Relaxed structures: amorphous La36Hf35Zr29 oxide

A learned potential made each cell by melting and quenching, and DFT then relaxed it at 0 K.

A cell of the glass, with its volume free (Hf12La12O62Zr10), relaxed in r2SCAN+rVV10:
96
Lattice="11.205 0 0 0 11.205 0 0 0 11.205" pbc="T T T"
O 7.718 2.991 0.262
O 0.289 5.786 0.312
O 8.666 5.87 0.311
O 0.879 1.613 0.366
Zr 9.562 2.214 0.39
Zr 1.027 3.791 0.558
O 4.673 8.731 0.837
O 4.415 0.385 0.86
O 6.025 6.33 0.9
O 9.19 0.398 1.228
O 10.323 8.332 1.275
La 5.573 2.213 1.461
Hf 4.208 5.266 1.558
O 7.43 9.493 1.588
O 2.626 4.001 1.79
La 2.244 0.218 1.938
O 10.557 3.344 1.863
O 1.724 8.994 1.889
La 9.949 6.084 2.322
O 5.476 4.229 2.78
La 6.001 8.037 2.85
Hf 8.116 10.889 2.8
O 3.745 6.737 2.85
Hf 10.983 8.971 3.035
O 6.802 1.102 3.051
O 3.601 1.57 3.128
O 8.514 4.393 3.155
O 0.69 7.289 3.629
Hf 2.623 8.223 3.689
O 4.222 9.428 3.65
O 9.317 7.916 3.856
O 9.834 10.478 3.85
O 1.36 10.015 4.038
O 0.519 4.63 4.097
Hf 10.118 3.409 4.153
O 7.114 9.802 4.289
O 0.393 1.978 4.365
Zr 6.884 4.304 4.356
La 5.036 0.225 4.498
La 2.509 3.181 4.472
O 6.468 6.265 4.601
O 5.514 2.79 5.05
O 8.461 2.837 5.307
Hf 8.772 9.216 5.407
O 9.682 5 5.603
O 2.479 7.709 5.632
La 0.558 0.097 5.716
O 2.962 1.21 5.82
La 0.488 6.23 5.879
O 10.562 8.551 6.292
O 9.142 11.019 6.269
O 6.913 4.452 6.643
O 5.837 0.418 6.729
Zr 6.178 2.457 6.879
O 1.891 4.136 6.857
La 6.213 6.731 6.915
O 7.622 8.65 6.958
O 5.009 8.855 7.061
Zr 8.952 3.983 7.189
O 10.452 2.448 7.332
O 2.478 10.247 7.418
Zr 3.106 8.264 7.513
O 4.007 6.402 7.642
Hf 3.429 0.795 7.7
Zr 9.24 0.777 8.007
O 7.866 2.276 8.001
O 4.537 2.609 7.978
O 10.718 5.084 8.046
Hf 6.358 10.02 8.008
O 11.088 10.855 8.031
Zr 0.777 3.437 8.291
O 1.2 7.636 8.342
Hf 10.846 8.793 8.269
O 1.783 1.52 8.619
O 8.115 10.573 8.905
O 4.822 11.16 8.994
La 3.914 4.603 9.052
O 8.321 4.772 9.129
O 9.632 7.603 9.33
O 6.014 5.943 9.407
O 3.518 8.489 9.628
O 6.163 9.041 9.827
Hf 0.736 0.283 9.918
O 1.913 3.957 9.933
Zr 9.989 5.656 9.948
O 10.025 1.02 9.958
O 11.173 9.604 10.195
O 10.57 3.596 10.311
Zr 5.084 7.401 10.55
Hf 4.32 10.208 10.688
Hf 7.058 4.858 10.819
O 2.329 10.565 10.806
La 8.78 9.405 10.94
O 3.446 6.201 11.058
La 1.56 7.951 11.097
O 5.146 4.009 11.17

A cell of the glass, with its volume free (Hf12La12O62Zr10), relaxed in r2SCAN+rVV10:
96
Lattice="11.0961 0 0 0 11.0961 0 0 0 11.0961" pbc="T T T"
O 0.538 1.365 0.335
Hf 5.315 5.301 0.271
La 2.833 0.26 0.666
O 8.638 6.594 0.657
O 9.202 9.151 0.652
O 0.676 9.327 0.712
O 3.836 4.065 0.838
O 6.8 4.16 1.038
O 8.803 0.484 1.127
O 3.944 9.432 1.188
O 6.764 9.615 1.299
Zr 10.454 7.686 1.484
O 5.156 0.644 1.631
La 2.853 7.543 1.727
La 1.546 3.677 1.766
Zr 8.798 4.644 1.84
O 5.031 6.482 1.838
La 5.146 2.81 2.411
O 2.866 2 2.458
O 10.572 5.655 2.454
Hf 8.384 10.183 2.523
Zr 5.231 9.838 2.788
O 9.572 3.106 2.882
O 0.825 7.748 2.931
O 9.436 8.547 3.233
O 2.273 5.276 3.332
O 1.901 10.709 3.307
O 7.863 5.592 3.414
O 4.079 8.242 3.597
O 6.72 8.297 3.559
O 9.748 0.112 3.703
O 6.936 10.951 3.665
Zr 5.412 6.747 3.829
O 5.33 4.653 3.932
O 7.13 2.475 4.145
Hf 0.665 6.112 4.196
Hf 2.818 0.992 4.371
Zr 9.189 1.856 4.478
La 0.353 9.606 4.529
O 4.511 10.794 4.531
Hf 8.302 7.471 4.615
O 4.512 2.222 4.706
O 1.807 2.721 4.79
Zr 7.064 4.341 5.055
Zr 6.05 0.936 5.242
O 10.007 6.552 5.276
La 3.482 4.259 5.419
O 1.558 7.495 5.357
O 6.888 6.336 5.615
O 4.309 6.383 5.563
O 8.909 3.948 5.799
O 0.791 4.733 5.931
O 10.455 1.837 6.013
O 8.202 8.678 6.111
O 7.914 0.953 6.18
O 1.972 0.685 6.265
Hf 3.137 7.602 6.586
Hf 1.003 2.624 6.693
O 10.843 10.054 6.711
O 6.053 3.767 6.783
Hf 10.192 5.326 6.897
O 5.234 0.929 7.187
O 2.477 9.31 7.35
O 4.928 8.132 7.565
O 3.035 3.41 7.737
La 8.433 2.613 7.811
La 8.829 9.852 7.822
La 6.301 6.32 7.941
Hf 1.174 10.782 7.91
O 2.547 6.319 7.97
O 10.724 3.65 8.084
O 8.508 5.171 8.244
Hf 4.952 2.555 8.409
O 10.82 6.56 8.357
O 0.986 1.585 8.54
La 4.552 10.185 8.53
O 8.461 7.758 9.247
O 6.739 2.478 9.293
O 10.81 9.928 9.28
O 4.847 4.571 9.362
Hf 2.845 4.889 9.366
O 9.479 1.219 9.638
La 1.358 8.021 9.568
O 6.848 9.972 9.638
O 2.398 10.291 9.621
O 4.446 1.222 9.83
Hf 10.98 2.661 9.943
Zr 9.528 6.013 9.88
O 6.095 6.884 10.308
O 1.459 3.879 10.4
O 3.066 6.451 10.629
O 9.724 4.119 10.898
Zr 7.37 8.334 10.871
La 6.815 0.854 10.961
O 0.097 6.724 10.975
Zr 10.418 10.809 11.088

A cell of the glass, with its volume free (Hf12La14O65Zr10), relaxed in r2SCAN+rVV10:
101
Lattice="11.1304 0 0 0 11.1304 0 0 0 11.1304" pbc="T T T"
O 1.226 7.283 0.049
O 10.819 10.221 0.044
O 4.623 3.48 0.237
La 7.025 8.053 0.204
Hf 3.138 8.045 0.333
O 9.27 2.893 0.597
Hf 8.471 4.879 0.601
La 8.822 0.284 0.774
O 10.55 5.067 0.804
O 3.753 6.143 0.95
O 2.024 1.788 1.021
O 4.84 8.898 1.208
Zr 1.303 10.969 1.178
Zr 0.191 2.981 1.369
Hf 5.322 4.873 1.442
O 6.463 1.411 1.475
O 1.804 4.442 1.489
Zr 5.044 11.112 1.498
La 10.443 7.781 1.604
O 8.486 6.48 1.807
O 8.489 9.261 1.752
O 10.853 1.062 1.895
O 7.165 4.128 1.997
O 2.997 10.683 2.345
O 6.027 6.697 2.476
O 2.855 7.954 2.548
O 0.438 9.712 2.654
Zr 2.653 5.856 2.894
O 8.422 0.482 3.125
O 4.331 4.388 3.164
O 0.667 6.438 3.152
Hf 4.947 8.204 3.239
O 6.043 10.006 3.263
O 0.237 3.126 3.418
O 4.792 1.091 3.605
La 6.924 2.347 3.637
Hf 7.73 6.367 3.696
Hf 8.079 9.644 3.682
O 9.199 7.861 3.927
Hf 2.002 9.48 3.869
La 2.856 2.408 4.048
O 9.17 5.048 4.241
La 10.504 1.012 4.3
Zr 0.072 4.932 4.318
O 4.004 6.724 4.415
O 2.138 4.719 4.583
O 6.775 8.029 4.674
O 3.89 9.274 4.698
O 1.67 0.063 4.867
O 6.763 4.924 4.895
O 8.872 2.5 5.131
O 9.312 10.295 5.162
Zr 5.104 10.865 5.197
Zr 4.787 5.168 5.441
O 1.384 8.326 5.386
O 4.485 3.205 5.667
O 6.643 0.881 5.753
O 1.395 2.315 5.993
La 10.253 8.308 6.025
Zr 8.667 4.175 6.213
O 10.792 5.135 6.255
O 3.951 0.768 6.453
La 3.274 7.917 6.707
O 5.424 9.41 6.845
O 5.569 6.438 6.919
Hf 1.848 0.562 6.979
O 3.304 5.532 7.051
O 8.454 6.423 7.129
Hf 5.455 2.184 7.162
O 7.06 3.36 7.194
Hf 6.884 7.998 7.166
La 8.563 0.472 7.327
La 1.534 4.108 7.421
O 8.448 9.248 7.442
O 11.127 10.981 7.441
O 9.854 3.005 7.569
O 2.586 9.918 7.872
O 11.009 7.61 8.138
O 6.227 0.749 8.436
O 2.256 1.705 8.635
O 4.729 3.049 8.809
Hf 9.608 6.354 8.818
La 4.84 5.586 9.111
O 6.37 8.005 9.071
La 4.79 10.144 9.135
O 0.009 5.093 9.165
La 0.628 9.462 9.234
Zr 9.918 3.025 9.524
O 8.819 1.316 9.59
O 3.71 7.685 9.589
O 2.676 4.547 9.712
O 8.605 4.57 9.667
La 6.403 2.108 10.363
Zr 2.981 2.518 10.37
O 0.657 3.004 10.44
O 9.177 7.271 10.483
O 4.298 0.861 10.83
Hf 1.186 5.308 10.838
O 2.392 9.857 10.895
O 6.536 5.603 11.007
O 6.478 10.458 11.065

A cell of the glass, with its volume free (Hf12La12O62Zr10), relaxed in r2SCAN+rVV10:
96
Lattice="11.0044 0 0 0 11.0044 0 0 0 11.0044" pbc="T T T"
O 10.673 10.227 0.038
O 2.194 9.533 0.132
O 8.237 0.669 0.364
O 3.834 4.166 0.535
O 9.92 3.193 0.776
Hf 0.402 8.467 0.81
O 10.427 6.626 1.11
La 6.031 0.629 1.281
O 1.409 4.978 1.304
O 1.459 1.203 1.373
Zr 8.499 7.25 1.416
O 6.951 2.859 1.554
O 8.329 5.158 1.611
La 10.08 0.85 1.665
Hf 2.228 3.078 1.725
La 5.484 5.158 1.913
O 4.946 9.687 1.894
O 9.485 8.907 1.997
Zr 10.446 4.727 2.131
O 4.054 6.99 2.093
O 3.86 1.798 2.176
O 6.642 7.387 2.172
O 1.18 8.494 2.628
La 2.585 10.541 2.771
O 0.652 3.183 3.036
O 3.342 4.116 3.238
Hf 5.248 8.327 3.36
O 0.311 0.043 3.518
Zr 7.519 2.604 3.534
La 2.347 6.482 3.507
O 8.466 0.783 3.64
O 5.889 1.164 3.775
O 9.244 3.593 3.863
O 5.956 3.91 3.895
O 10.52 5.956 3.888
Hf 4.293 2.448 4.068
La 10.235 9.18 4.164
O 3.514 8.754 4.324
O 5.133 6.598 4.554
O 2.88 1.181 4.761
O 6.403 9.356 4.815
La 10.971 1.873 4.976
Zr 7.313 0.084 5.401
Zr 9.443 5.048 5.374
O 7.707 5.84 5.385
O 7.212 2.227 5.636
Zr 5.804 5.068 5.614
O 1.842 5.587 5.795
O 4.315 3.438 5.923
O 9.137 10.487 5.905
O 0.789 0.079 6.149
O 0.033 8.324 6.111
La 4.674 8.359 6.598
O 9.413 3.26 6.681
Hf 2.596 0.719 6.764
O 1.579 2.698 6.807
O 4.483 10.827 6.775
Hf 2.832 4.314 6.986
O 4.448 5.841 6.969
O 10.135 5.785 7.142
Hf 0.883 6.847 7.136
O 2.664 7.743 7.439
O 6.672 4.537 7.532
O 7.146 0.5 7.643
Zr 7.409 2.656 7.591
Zr 10.771 9.937 7.561
O 1.807 10.244 8.256
O 6.293 7.336 8.397
O 3.326 1.495 8.488
O 1.455 5.24 8.533
O 8.991 9.457 8.529
La 10.637 3.55 8.643
La 8.676 7.12 8.633
Hf 5.173 0.235 8.694
O 10.405 0.737 8.685
O 0.306 8.126 8.681
O 3.764 4.301 8.84
Hf 5.412 5.608 8.82
O 5.797 2.279 8.951
O 4.305 9.351 9.025
O 8.467 2.424 9.337
Zr 2.44 8.467 9.349
Hf 8.489 0.167 9.464
O 9.138 5.015 9.719
O 3.95 6.692 9.933
O 6.542 10.407 9.981
Zr 4.129 2.722 10.061
La 1.491 0.608 10.16
O 1.927 3.079 10.438
Hf 2.38 5.323 10.44
O 6.326 4.827 10.482
O 4.327 0.803 10.641
O 1.531 7.114 10.683
O 7.838 7.766 10.686
La 5.555 8.391 10.819
Hf 8.13 3.811 10.976

A cell of the glass, with its volume free (Hf12La12O62Zr10), relaxed in r2SCAN+rVV10:
96
Lattice="11.0062 0 0 0 11.0062 0 0 0 11.0062" pbc="T T T"
O 6.373 3.81 0.117
Hf 0.095 4.009 0.076
Hf 9.219 0.746 0.246
O 2.381 8.117 0.246
Hf 6.247 1.779 0.459
La 8.795 7.634 0.549
Hf 0.886 9.539 0.624
O 5.974 10.687 0.697
La 2.867 1.558 0.752
O 8.67 9.953 0.778
Zr 2.267 6.142 0.894
O 4.389 6.283 0.999
O 0.005 0.396 1.292
O 0.199 5.637 1.349
O 2.886 4.178 1.37
La 4.567 8.777 1.45
O 7.951 1.638 1.64
O 2.473 10.274 1.694
Hf 5.036 4.453 1.801
O 6.823 8.103 1.834
O 4.945 2.331 1.883
O 10.571 3.033 1.881
O 10.919 8.543 2.136
O 6.681 5.295 2.509
O 9.008 6.374 2.663
La 7.264 10.326 2.828
O 1.973 6.455 2.87
Hf 10.962 1.413 3.103
O 1.996 1.712 3.092
La 8.626 4.016 3.156
Hf 10.959 6.722 3.153
O 4.686 10.752 3.177
Zr 7.137 7.039 3.634
O 9.38 0.131 3.667
O 4.507 4.195 3.688
Zr 2.747 10.567 3.69
La 2.243 4.291 3.796
O 8.506 8.567 4.078
O 2.776 8.705 4.145
La 5.043 1.907 4.302
O 5.749 8.403 4.297
O 10.778 5.044 4.415
O 10.041 2.471 4.613
O 0.803 10.972 4.637
O 7.178 2.841 4.702
Zr 10.122 9.518 4.65
O 0.284 7.853 4.888
O 7.397 5.671 5.108
O 6.559 0.092 5.243
O 3.439 0.515 5.495
O 2.691 5.874 5.632
O 1.591 3.098 5.745
Hf 2.144 7.708 5.795
Hf 5.35 9.561 5.894
La 8.417 1.262 6.115
Hf 10.656 3.852 6.107
Zr 6.656 4.175 6.23
Zr 1.653 1.108 6.305
O 4.73 3.277 6.339
O 9.535 10.065 6.473
O 3.558 8.911 6.613
O 8.767 3.781 6.803
O 6.356 8.347 7.019
O 10.874 2.028 7.336
O 0.447 5.085 7.483
O 6.787 2.406 7.623
La 2.819 4.537 7.578
O 1.098 7.997 7.684
O 0.985 10.672 7.661
O 9.644 7.367 7.82
O 6.793 5.399 7.876
O 2.649 1.757 7.985
Zr 7.685 7.331 8.022
O 5.344 10.804 7.973
Zr 4.791 1.968 8.159
Zr 10.352 9.4 8.242
O 3.455 6.645 8.523
La 3.069 9.056 8.843
Hf 0.192 6.465 8.89
O 4.518 3.8 8.976
O 8.104 9.255 8.956
Hf 0.664 1.291 9.119
La 8.099 3.69 9.216
Zr 6.419 10.224 9.619
O 10.182 10.954 9.563
La 5.203 5.968 9.739
O 7.399 6.8 9.928
O 7.561 1.103 9.98
O 9.849 5.234 9.952
O 4.752 1.344 10.125
O 1.459 5.404 10.117
O 10.899 8.301 10.104
O 5.111 8.734 10.063
O 9.973 2.483 10.174
O 1.792 10.866 10.21
O 1.48 2.709 10.333
